Relaxed surfaces of SrHf20S12 (P2/m)

Miller indices refer to the conventional cell with roughly a = 5.9 Å, b = 3.4 Å, c = 33.2 Å, beta = 93.4°. A slab's termination, or an adsorbate's site, needn't be the most stable one. Unless it was free, the lattice is the bulk crystal's, which may come from another functional.

A (001) slab (40 Hf, 24 S and 2 Sr atoms), relaxed in r2SCAN:
66
Lattice="6.8144 0 0 3.3702 5.9226 0 0 0 48.6301" pbc="T T F"
Sr 8.471 4.926 8.035
S 0.042 0.025 9.8
S 3.349 0.025 9.803
S 1.678 2.899 9.803
S 5.086 2.958 9.772
Hf 5.101 1.008 11.388
Hf 3.399 3.935 11.388
Hf 6.768 3.936 11.392
Hf 1.693 0.985 11.458
Hf 3.406 1.981 13.798
Hf 6.796 1.98 13.799
Hf 5.082 4.927 13.799
Hf 8.491 4.938 13.78
S 0.004 0.002 15.557
S 3.415 0.003 15.556
S 1.691 2.967 15.556
S 5.098 2.965 15.568
Hf 3.395 1.974 17.302
Hf 6.807 1.974 17.302
Hf 5.082 4.94 17.302
Hf 8.49 4.937 17.298
Hf 1.694 0.985 19.642
Hf 5.101 0.985 19.641
Hf 3.379 3.946 19.641
Hf 6.786 3.946 19.641
S 5.086 2.958 21.395
S 8.493 2.958 21.395
S 6.771 5.919 21.395
S 10.178 5.919 21.395
Hf 1.694 0.985 23.144
Hf 5.101 0.985 23.144
Hf 3.379 3.946 23.144
Hf 6.786 3.946 23.144
Hf 3.398 1.976 25.486
Hf 6.805 1.976 25.486
Hf 5.083 4.937 25.486
Hf 8.491 4.938 25.486
S 0.007 0.004 27.235
S 3.414 0.004 27.235
S 1.692 2.965 27.235
S 5.099 2.965 27.235
Hf 3.398 1.976 28.989
Hf 6.806 1.976 28.989
Hf 5.083 4.938 28.989
Hf 8.491 4.938 28.988
Hf 1.695 0.986 31.332
Hf 5.102 0.983 31.328
Hf 3.378 3.948 31.328
Hf 6.79 3.948 31.328
S 5.087 2.958 33.062
S 8.494 2.956 33.074
S 6.77 5.92 33.074
S 10.18 5.92 33.073
Hf 1.694 0.985 34.85
Hf 5.103 0.996 34.831
Hf 3.389 3.942 34.831
Hf 6.779 3.942 34.832
Hf 3.417 1.987 37.239
Hf 6.786 1.987 37.242
Hf 5.083 4.915 37.242
Hf 8.491 4.938 37.172
S 8.507 3.024 38.827
S 6.835 5.898 38.827
S 10.142 5.898 38.83
S 5.098 2.965 38.858
Sr 1.714 0.997 40.595

A (001) slab with Hf20S10Sr beyond the crystal's formula (80 Hf, 46 S and 4 Sr atoms), relaxed in r2SCAN:
130
Lattice="5.8908 0 0 0 6.8513 0 0 0 81.8602" pbc="T T F"
Sr 3.798 0 8.005
S 0.011 0 9.774
S 2.923 1.813 9.823
S 2.923 5.038 9.823
Hf 1.958 0 11.419
Hf 4.92 1.738 11.44
Hf 4.92 5.113 11.44
Hf 1.893 3.426 11.483
Hf 3.937 0 13.767
Hf 0.981 1.698 13.797
Hf 3.919 3.426 13.784
Hf 0.981 5.153 13.797
S -0.001 0 15.565
S 2.95 1.707 15.556
S 0.002 3.426 15.553
S 2.95 5.144 15.556
Hf 3.924 0 17.307
Hf 0.981 1.714 17.305
Hf 3.927 3.426 17.3
Hf 0.981 5.137 17.305
Hf 1.952 0 19.644
Hf 4.898 1.714 19.643
Hf 1.955 3.426 19.643
Hf 4.898 5.137 19.643
S 5.876 0 21.394
S 2.932 1.713 21.394
S 5.877 3.426 21.393
S 2.932 5.139 21.394
Hf 1.953 0 23.141
Hf 4.899 1.713 23.141
Hf 1.953 3.426 23.141
Hf 4.899 5.138 23.141
Hf 3.928 0 25.485
Hf 0.982 1.713 25.486
Hf 3.927 3.426 25.485
Hf 0.982 5.138 25.486
S 0.004 0 27.232
S 2.949 1.713 27.232
S 0.004 3.426 27.232
S 2.949 5.138 27.232
Hf 3.927 0 28.985
Hf 0.982 1.713 28.985
Hf 3.927 3.426 28.985
Hf 0.982 5.138 28.985
Hf 1.957 0 31.326
Hf 4.9 1.713 31.324
Hf 1.957 3.426 31.326
Hf 4.9 5.138 31.324
S 5.88 0 33.064
S 2.933 1.713 33.069
S 5.88 3.426 33.064
S 2.933 5.138 33.069
Hf 1.952 0 34.835
Hf 4.906 1.713 34.827
Hf 1.951 3.426 34.835
Hf 4.906 5.138 34.827
Hf 3.939 0 37.198
Hf 0.971 1.713 37.23
Hf 3.939 3.426 37.198
Hf 0.971 5.138 37.23
S 5.87 0 38.83
S 2.981 1.713 38.831
S 5.87 3.426 38.83
S 2.981 5.138 38.831
Sr 1.976 0 40.93
Sr 1.976 3.426 40.93
S 3.973 0 43.031
S 0.971 1.713 43.029
S 3.973 3.426 43.031
S 0.971 5.138 43.029
Hf 2.981 1.713 44.63
Hf 2.981 5.138 44.63
Hf 0.013 0 44.663
Hf 0.013 3.426 44.663
Hf 2 0 47.025
Hf 4.936 1.713 47.033
Hf 2 3.426 47.025
Hf 4.936 5.138 47.033
S 3.963 0 48.797
S 1.019 1.713 48.791
S 3.963 3.426 48.796
S 1.019 5.138 48.791
Hf 1.994 0 50.534
Hf 4.943 1.713 50.536
Hf 1.995 3.426 50.534
Hf 4.943 5.138 50.536
Hf 0.024 0 52.876
Hf 2.97 1.713 52.875
Hf 0.024 3.426 52.876
Hf 2.97 5.138 52.875
S 3.948 0 54.628
S 1.002 1.713 54.628
S 3.948 3.426 54.628
S 1.002 5.138 54.628
Hf 0.024 0 56.375
Hf 2.97 1.713 56.375
Hf 0.024 3.426 56.375
Hf 2.97 5.138 56.375
Hf 1.998 0 58.719
Hf 4.943 1.713 58.719
Hf 1.998 3.426 58.719
Hf 4.943 5.138 58.719
S 3.966 0 60.466
S 1.02 1.713 60.466
S 3.965 3.426 60.467
S 1.02 5.139 60.466
Hf 2 0 62.216
Hf 4.944 1.714 62.217
Hf 1.997 3.426 62.217
Hf 4.944 5.137 62.217
Hf 0.027 0 64.554
Hf 2.97 1.714 64.556
Hf 0.025 3.426 64.56
Hf 2.97 5.137 64.556
S 3.952 0 66.295
S 1.001 1.707 66.304
S 3.949 3.426 66.307
S 1.001 5.144 66.304
Hf 0.014 0 68.093
Hf 2.971 1.698 68.063
Hf 0.033 3.426 68.076
Hf 2.971 5.153 68.063
Hf 1.994 0 70.441
Hf 4.923 1.738 70.42
Hf 2.059 3.426 70.377
Hf 4.923 5.113 70.42
S 1.029 1.813 72.037
S 1.029 5.038 72.037
S 3.94 0 72.086
Sr 0.154 0 73.855
